Relaxed surfaces of Bi5In10Nb3Zr12Ni15 (C2)

Miller indices refer to the conventional cell with roughly a = 13.7 Å, b = 6.1 Å, c = 21.5 Å, beta = 108.9°. A slab's termination, or an adsorbate's site, needn't be the most stable one. Unless it was free, the lattice is the bulk crystal's, which may come from another functional.

A (10-1) slab (10 Bi, 20 In, 6 Nb, 30 Ni and 24 Zr atoms), relaxed in r2SCAN with the first 30 atoms held:
90
Lattice="6.1384 0 0 0 21.5449 0 0 0 26.0013" pbc="T T F"
Zr 3.024 0.002 11.836
Zr 3.023 4.292 11.837
Zr 3.011 8.623 11.842
Nb 3.01 12.929 11.816
Zr 3.007 17.245 11.821
Ni 4.562 2.151 11.917
Ni 4.61 6.46 11.858
In 6.093 8.622 11.937
Ni 4.521 10.829 11.903
In 6.105 12.931 11.942
Ni 4.517 15.027 11.9
In 6.123 4.321 11.963
In 6.086 17.231 11.961
Ni 4.606 19.394 11.965
In 6.124 21.528 11.952
Ni 1.549 12.928 14.037
Bi 3.038 2.14 14.117
Zr 6.113 2.16 14.098
Bi 3.083 6.445 14.087
Zr 0.01 6.474 14.113
Ni 1.522 8.618 14.098
Zr 0.01 10.762 14.083
Bi 3.083 10.791 14.109
Bi 3.038 15.096 14.079
Zr 6.113 15.076 14.098
Ni 1.476 17.296 14.092
Nb 0 19.39 14.098
Bi 3.069 19.39 14.098
Ni 1.476 21.484 14.104
Ni 1.549 4.308 14.16
Bi 0.147 0.014 7.317
Bi 0.063 4.283 7.347
Bi 0.108 8.565 7.334
Bi 0.137 12.93 7.34
Bi 0.074 17.293 7.306
Ni 4.552 2.079 7.709
Zr 3.101 4.3 7.73
Ni 4.627 10.756 7.717
Ni 4.625 15.1 7.7
Zr 3.108 17.269 7.732
Ni 4.568 19.489 7.701
Nb 3.122 0.009 7.82
Ni 4.649 6.436 7.797
Zr 3.137 8.587 7.76
Zr 3.157 12.924 7.759
Ni 1.548 0.001 9.689
Ni 1.462 4.348 9.73
Ni 1.469 8.558 9.736
Ni 1.509 17.256 9.722
Zr 6.039 2.144 9.802
In 2.972 2.17 9.771
In 2.99 6.446 9.784
Nb 6.063 6.454 9.828
In 2.971 10.754 9.78
Zr 6.045 10.764 9.78
Ni 1.559 12.925 9.778
In 2.985 15.089 9.767
Zr 6.051 15.101 9.778
In 3.017 19.402 9.781
Zr 6.069 19.4 9.784
In 6.059 0.025 16.217
In 6.053 4.315 16.187
In 6.049 8.587 16.231
In 6.085 12.924 16.178
In 6.075 17.236 16.202
Ni 4.516 2.209 16.337
Nb 3.019 4.317 16.347
Ni 4.511 6.417 16.34
Ni 4.608 10.771 16.344
Ni 4.557 15.07 16.317
Ni 4.611 19.396 16.269
Zr 2.979 8.63 16.387
Zr 3.011 12.92 16.376
Zr 3.017 17.233 16.396
Zr 3.002 21.54 16.402
Ni 1.418 4.32 18.225
Nb 6.11 10.777 18.212
Ni 1.439 0.017 18.342
Zr 6.026 2.214 18.342
Ni 1.392 8.66 18.34
Ni 1.375 12.86 18.313
Zr 6.024 15.048 18.315
Ni 1.437 17.233 18.336
Zr 6.061 19.389 18.303
In 2.843 6.449 18.44
Zr 6.017 6.42 18.351
In 2.864 2.214 18.452
In 2.863 15.035 18.496
In 2.915 19.388 18.507
In 3.003 10.774 18.568

A (114) slab (15 Bi, 30 In, 9 Nb, 45 Ni and 36 Zr atoms), relaxed in r2SCAN with the first 45 atoms held:
135
Lattice="7.5358 0 0 3.5887 32.5267 0 0 0 23.8652" pbc="T T F"
In 3.729 2.187 11.039
In 7.571 4.356 11.034
Bi 3.724 6.53 11.031
In 3.74 10.852 11.038
In 3.689 15.222 11.038
In 7.473 17.369 11.032
In 7.412 21.721 11.045
In 3.677 23.836 11.042
In 3.596 28.246 11.027
Bi 0 0 11.061
In 7.46 8.713 11.062
Bi 7.463 12.986 11.054
Bi 3.65 19.521 11.084
Bi 7.426 26.041 11.055
In 7.407 30.361 11.066
Ni 4.952 13.044 11.848
Ni 8.694 23.873 11.848
Ni 1.242 2.178 11.859
Ni 5.015 4.358 11.915
Ni 1.252 6.598 11.937
Ni 4.913 8.688 11.95
Ni 1.243 10.8 11.943
Ni 8.71 15.183 11.935
Ni 4.99 17.421 11.942
Ni 8.626 19.538 11.949
Ni 4.893 26.049 11.922
Ni 4.814 30.376 11.947
Ni 8.647 32.495 11.941
Ni 4.949 21.639 11.952
Ni 8.68 28.253 11.958
Zr 6.199 2.247 12.781
Zr 2.494 4.347 12.814
Zr 6.324 6.478 12.784
Nb 2.392 8.756 12.789
Zr 6.2 10.838 12.838
Zr 2.527 13.005 12.795
Zr 6.145 15.246 12.787
Zr 2.416 17.317 12.821
Nb 6.28 19.497 12.792
Zr 9.874 21.756 12.812
Zr 6.151 23.857 12.805
Zr 10.012 26.01 12.796
Zr 6.064 28.252 12.797
Nb 9.874 30.348 12.824
Zr 6.186 32.508 12.8
Bi 2.49 4.335 7.536
Bi 6.216 10.913 7.534
Bi 2.455 17.34 7.531
Bi 9.931 30.434 7.511
In 6.255 6.498 7.621
In 2.515 8.708 7.61
In 6.181 19.568 7.632
Bi 6.164 23.889 7.567
In 6.169 28.166 7.643
In 2.495 0.059 7.67
In 6.288 2.185 7.7
In 2.421 13.03 7.711
In 6.202 15.154 7.678
In 2.406 21.711 7.683
In 9.883 26.024 7.676
Ni 7.459 17.37 8.35
Ni 3.632 28.229 8.348
Ni 3.724 2.204 8.417
Ni 7.563 4.322 8.412
Ni 3.746 6.539 8.385
Ni 7.498 8.706 8.354
Ni 3.747 10.915 8.412
Ni 3.724 15.149 8.423
Ni 3.678 19.543 8.42
Ni 7.455 21.765 8.416
Ni 3.597 23.88 8.425
Ni 7.391 30.398 8.365
Ni 0.048 0.089 8.463
Ni 7.429 13.027 8.459
Ni 7.429 26.001 8.459
Zr 1.199 6.548 9.238
Zr 8.666 19.532 9.247
Zr 8.672 28.259 9.249
Zr 5.001 0.02 9.267
Nb 1.264 2.21 9.267
Zr 5.035 4.341 9.27
Zr 5.005 8.724 9.253
Zr 1.224 10.81 9.256
Nb 4.914 13.047 9.257
Zr 8.721 15.224 9.288
Zr 4.967 17.362 9.253
Zr 4.936 21.708 9.278
Nb 8.709 23.844 9.258
Zr 4.857 26.062 9.28
Zr 4.907 30.355 9.259
In 1.257 6.547 14.542
In 4.989 13.026 14.539
In 4.94 17.402 14.55
In 8.66 23.889 14.534
In 5.074 0.017 14.557
Bi 1.236 2.153 14.568
In 4.972 4.38 14.566
Bi 4.957 8.639 14.597
In 1.208 10.88 14.56
Bi 8.674 15.162 14.616
In 8.715 19.512 14.562
Bi 4.921 21.674 14.599
In 4.902 26.03 14.572
Bi 8.639 28.194 14.597
In 4.84 30.38 14.562
Ni 2.535 0 15.541
Ni 6.283 2.251 15.54
Ni 2.434 4.366 15.546
Ni 2.449 8.702 15.462
Ni 2.502 13.064 15.548
Ni 6.211 19.516 15.461
Ni 9.924 21.707 15.544
Ni 9.892 30.376 15.468
Ni 6.288 6.464 15.557
Ni 6.228 10.856 15.551
Ni 6.132 15.203 15.558
Ni 2.459 17.312 15.558
Ni 6.193 23.917 15.563
Ni 9.873 26.021 15.552
Ni 6.138 28.155 15.554
Nb 7.488 4.419 16.054
Nb 3.765 15.198 16.063
Nb 7.372 25.97 16.109
Zr 3.827 2.179 16.224
Zr 7.567 8.694 16.234
Zr 3.689 10.917 16.232
Zr 7.412 17.424 16.247
Zr 7.509 21.699 16.235
Zr 3.602 23.922 16.242
Zr 3.684 28.198 16.242
Zr 7.336 30.435 16.224
Zr 3.688 6.459 16.281
Zr 7.433 12.948 16.275
Zr 3.633 19.47 16.261
Zr 11.103 32.484 16.264

A (31-3) slab (15 Bi, 30 In, 9 Nb, 45 Ni and 36 Zr atoms), relaxed in r2SCAN with the first 45 atoms held:
135
Lattice="11.4956 0 0 4.038 21.1631 0 0 0 24.028" pbc="T T F"
Zr 0.819 4.221 11.055
Nb 1.623 8.462 11.053
Zr 2.444 12.689 11.075
Zr 3.243 16.946 11.078
Zr 4.046 21.159 11.078
Nb 4.12 1.407 11.172
Zr 8.306 2.804 11.213
Zr 4.95 5.642 11.157
Zr 9.11 7.018 11.213
Zr 5.721 9.886 11.165
Zr 9.929 11.271 11.201
Zr 6.542 14.094 11.19
Nb 10.751 15.497 11.222
Zr 7.37 18.328 11.157
Zr 11.56 19.737 11.217
Ni 6.562 0.946 12.025
Ni 3.327 3.69 12.021
Ni 7.43 5.159 12.038
Ni 11.567 6.622 11.994
Ni 4.056 7.998 12.018
Ni 12.351 10.746 11.999
Ni 9.098 13.676 12.026
Ni 13.073 15.056 12.014
Ni 9.89 17.798 12.025
Ni 13.953 19.275 12.034
Ni 6.587 20.738 12.031
Ni 10.713 2.339 12.099
Ni 8.233 9.392 12.114
Ni 4.921 12.221 12.053
Ni 5.742 16.453 12.119
Bi 1.662 1.876 12.949
In 5.753 3.272 12.914
Bi 2.481 6.092 12.915
In 6.561 7.534 12.904
In 10.71 8.919 12.948
In 7.406 11.751 12.908
In 11.525 13.151 12.937
Bi 4.071 14.596 12.948
In 8.201 15.986 12.911
Bi 4.931 18.814 12.946
In 9.011 20.21 12.884
In 9.09 0.476 12.967
In 9.931 4.69 12.952
Bi 3.269 10.324 12.966
In 12.322 17.377 12.975
Zr 5.7 3.287 7.648
Zr 1.681 1.871 7.725
Zr 9.929 4.687 7.689
Zr 2.49 6.099 7.727
Zr 10.718 8.934 7.694
Zr 3.302 10.338 7.714
Zr 7.32 11.761 7.659
Zr 11.537 13.15 7.704
Zr 8.121 16.005 7.662
Zr 12.359 17.373 7.682
Zr 4.936 18.799 7.732
Zr 8.933 20.229 7.666
Nb 6.506 7.537 7.825
Nb 9.114 0.452 7.86
Nb 4.112 14.575 7.891
Ni 11.479 0.004 8.394
Ni 8.256 2.761 8.386
Ni 0.847 4.225 8.414
Ni 4.977 5.677 8.382
Ni 8.979 7.066 8.394
Ni 5.76 9.821 8.39
Ni 9.853 11.283 8.393
Ni 2.506 12.734 8.406
Ni 6.5 14.114 8.397
Ni 3.294 16.864 8.413
Ni 7.371 18.335 8.405
Ni 11.515 19.779 8.388
Ni 4.135 1.405 8.479
Ni 1.654 8.462 8.498
Ni 10.672 15.512 8.47
Bi 6.585 0.933 9.394
In 10.691 2.346 9.386
In 3.33 3.748 9.402
Bi 7.424 5.139 9.366
In 11.49 6.595 9.363
In 4.098 7.991 9.412
Bi 8.223 9.405 9.412
In 12.324 10.812 9.368
In 4.932 12.207 9.399
Bi 9.024 13.652 9.387
In 13.099 15.047 9.383
In 5.743 16.452 9.436
Bi 9.867 17.858 9.382
In 13.936 19.259 9.358
In 6.542 20.701 9.412
Zr 7.414 5.141 14.63
Nb 8.245 9.385 14.633
Zr 6.612 0.925 14.655
Nb 10.654 2.36 14.747
Zr 11.486 6.588 14.72
Zr 12.266 10.822 14.747
Zr 4.988 12.207 14.742
Zr 9.051 13.632 14.656
Zr 9.86 17.898 14.665
Zr 13.904 19.273 14.727
Zr 3.386 3.743 14.769
Zr 4.184 7.949 14.752
Zr 13.071 15.045 14.767
Nb 5.83 16.439 14.772
Zr 6.631 20.692 14.756
Ni 1.644 1.888 15.53
Ni 6.671 7.531 15.546
Ni 7.451 11.694 15.547
Ni 4.173 14.603 15.526
Ni 4.967 18.757 15.526
Ni 9.111 0.516 15.584
Ni 5.813 3.254 15.642
Ni 9.886 4.642 15.574
Ni 2.511 6.093 15.565
Ni 10.636 8.925 15.572
Ni 3.321 10.321 15.588
Ni 11.478 13.163 15.627
Ni 8.189 16.004 15.566
Ni 9.052 20.226 15.635
Ni 12.309 17.398 15.653
In 0.85 4.205 16.314
In 5.811 9.846 16.311
In 2.508 12.702 16.34
In 6.593 14.097 16.325
In 3.348 16.91 16.321
In 4.113 21.149 16.272
In 4.104 1.424 16.435
In 4.984 5.645 16.396
Bi 9.042 7.035 16.444
In 1.653 8.456 16.353
In 7.366 18.325 16.383
Bi 8.262 2.81 16.49
Bi 9.814 11.246 16.475
Bi 10.612 15.535 16.495
Bi 11.505 19.786 16.503

A (20-1) slab (10 Bi, 20 In, 6 Nb, 30 Ni and 24 Zr atoms), relaxed in r2SCAN with the first 42 atoms held:
90
Lattice="6.1384 0 0 3.0692 20.4624 0 0 0 30.0822" pbc="T T F"
Zr 6.093 1.321 12.213
In 3.055 1.34 12.329
Bi 6.152 8.145 12.288
Zr 3.079 8.181 12.303
In 3.053 14.962 12.256
Zr 6.093 15.03 12.366
Ni 4.618 6.143 13.04
Ni 7.68 12.969 13.038
Ni 4.606 19.785 13.023
Zr 3.007 17.702 13.573
Zr 3.044 4.089 13.667
Bi 6.107 4.076 13.692
In 3.024 10.895 13.654
Zr 6.08 10.924 13.744
In 6.086 17.734 13.71
Ni 4.545 1.986 14.382
Ni 1.452 8.814 14.391
Ni 4.517 15.626 14.357
Nb 3.01 13.61 14.947
Bi 0 0 15.045
Nb 3.069 0 15.045
In 3.036 6.81 15.026
Nb 6.079 6.852 15.144
In 6.105 13.653 15.065
Ni 1.447 4.837 15.734
Ni 4.521 11.649 15.7
Ni 7.614 18.476 15.709
Zr 3.011 9.538 16.347
In 3.017 2.728 16.381
In 6.093 9.568 16.437
Bi 3.038 16.387 16.399
Zr 6.113 16.374 16.424
Zr 6.077 2.761 16.518
Ni 1.537 0.678 17.068
Ni 4.61 7.494 17.053
Ni 7.687 14.319 17.051
Zr 3.023 5.432 17.725
In 6.123 5.501 17.835
Bi 3.083 12.317 17.803
Zr 6.148 12.281 17.788
In 6.124 19.122 17.762
Zr 3.024 19.141 17.878
Ni 4.61 8.641 7.646
Ni 1.627 1.661 7.701
Bi 6.478 20.212 7.895
In 6.319 6.687 8.007
Nb 0.129 0.053 8.509
Nb 3.114 6.936 8.527
Ni 4.511 4.887 8.949
Ni 4.644 18.473 8.979
In 6.079 2.815 9.338
Bi 6.252 16.274 9.29
Zr 6.071 9.407 9.529
In 3.01 9.662 9.463
Zr 2.999 2.628 9.654
Zr 3.141 16.409 9.673
Ni 4.644 0.642 10.201
Ni 1.562 7.502 10.225
Ni 4.646 14.362 10.315
Zr 6.046 5.415 10.815
Bi 6.22 12.262 10.772
In 2.992 5.413 10.996
Zr 3.123 12.248 10.998
In 3.056 19.071 10.969
Zr 6.103 19.082 10.961
Ni 1.474 3.371 11.578
Ni 4.592 10.216 11.592
Ni 7.679 17.032 11.583
Ni 4.611 3.423 18.479
Ni 7.663 10.247 18.502
Ni 4.581 17.069 18.523
Zr 3.018 1.451 19.077
Zr 6.204 8.212 19.099
In 6.102 15.008 19.068
In 6.12 1.305 19.272
Bi 3.162 8.209 19.321
Zr 3.021 15.043 19.276
Ni 1.6 6.094 19.763
Ni 7.633 19.749 19.769
Ni 4.638 12.969 19.874
Zr 6.325 3.988 20.323
Zr 6.056 17.678 20.411
In 6.082 10.807 20.634
Zr 3.004 11.061 20.563
In 2.91 17.727 20.599
Bi 3.243 4.124 20.757
Ni 7.579 15.588 21.116
Nb 6.208 13.535 21.575
In 3.257 13.779 22.096
Ni 7.693 11.82 22.449
